Relaxed structures: PtSeTe on GeH

In the stack, the two sheets are strained by up to about 3% to share a cell.

The stack (Ge24H24Pt13Se13Te13), relaxed in r2SCAN+rVV10:
87
Lattice="13.8362 0 0 -6.9181 11.9825 0 0 0 23.4312" pbc="T T F"
H 0 0 7
H 6.919 0.001 6.999
H 3.46 1.997 7
H 10.377 1.997 7
H 0 3.994 7
H 6.918 3.995 7
H -3.46 5.992 7
H 3.459 5.99 7
H 0 7.988 6.999
H 6.918 7.988 7
H -3.46 9.986 6.999
H 3.46 9.985 7
Ge 0 0 8.537
Ge 6.919 0 8.536
Ge 3.46 1.997 8.537
Ge 10.377 1.997 8.537
Ge 0 3.994 8.537
Ge 6.918 3.994 8.537
Ge -3.459 5.992 8.536
Ge 3.459 5.991 8.536
Ge 0 7.988 8.535
Ge 6.918 7.988 8.537
Ge -3.459 9.986 8.536
Ge 3.459 9.985 8.536
Ge 2.307 0.001 9.277
Ge 9.226 -0.001 9.275
Ge -1.153 1.997 9.278
Ge 5.767 1.998 9.277
Ge 2.306 3.994 9.277
Ge 9.224 3.995 9.278
Ge -1.155 5.992 9.275
Ge 5.765 5.991 9.278
Ge -4.613 7.99 9.276
Ge 2.306 7.986 9.274
Ge -1.152 9.986 9.272
Ge 5.765 9.984 9.277
H 2.307 0.002 10.816
H -1.153 1.997 10.818
H 5.768 1.998 10.816
H 2.305 3.993 10.817
H 9.224 3.995 10.818
H -1.156 5.991 10.813
H 5.765 5.99 10.819
H -4.614 7.991 10.816
H 2.305 7.985 10.812
H -1.152 9.987 10.809
H 5.765 9.984 10.817
H 2.309 11.981 10.814
Te 8.287 0.48 13.71
Te 4.564 1.399 13.706
Te 0.844 2.321 13.702
Te 10.953 3.242 13.703
Te 7.227 4.164 13.702
Te 3.506 5.089 13.703
Te -0.217 6.008 13.711
Te -3.946 6.925 13.707
Te 6.165 7.851 13.702
Te 2.44 8.777 13.713
Te -1.288 9.692 13.718
Te -5.013 10.612 13.705
Te 5.098 11.54 13.704
Pt 0.31 0.17 15.12
Pt 10.421 1.092 15.121
Pt 6.695 2.014 15.122
Pt 2.971 2.937 15.12
Pt -0.755 3.855 15.121
Pt 9.357 4.777 15.121
Pt 5.632 5.701 15.12
Pt 1.908 6.622 15.124
Pt -1.819 7.542 15.124
Pt 8.292 8.464 15.121
Pt 4.569 9.389 15.121
Pt 0.842 10.31 15.125
Pt -2.885 11.232 15.123
Se 2.438 0.786 16.429
Se 12.549 1.705 16.428
Se 8.824 2.628 16.43
Se 5.099 3.55 16.43
Se 1.374 4.472 16.429
Se -2.351 5.391 16.429
Se 7.761 6.314 16.43
Se 4.037 7.237 16.429
Se 0.31 8.158 16.431
Se -3.415 9.079 16.429
Se 6.697 10.002 16.429
Se 2.971 10.924 16.428
Se -0.756 11.846 16.429
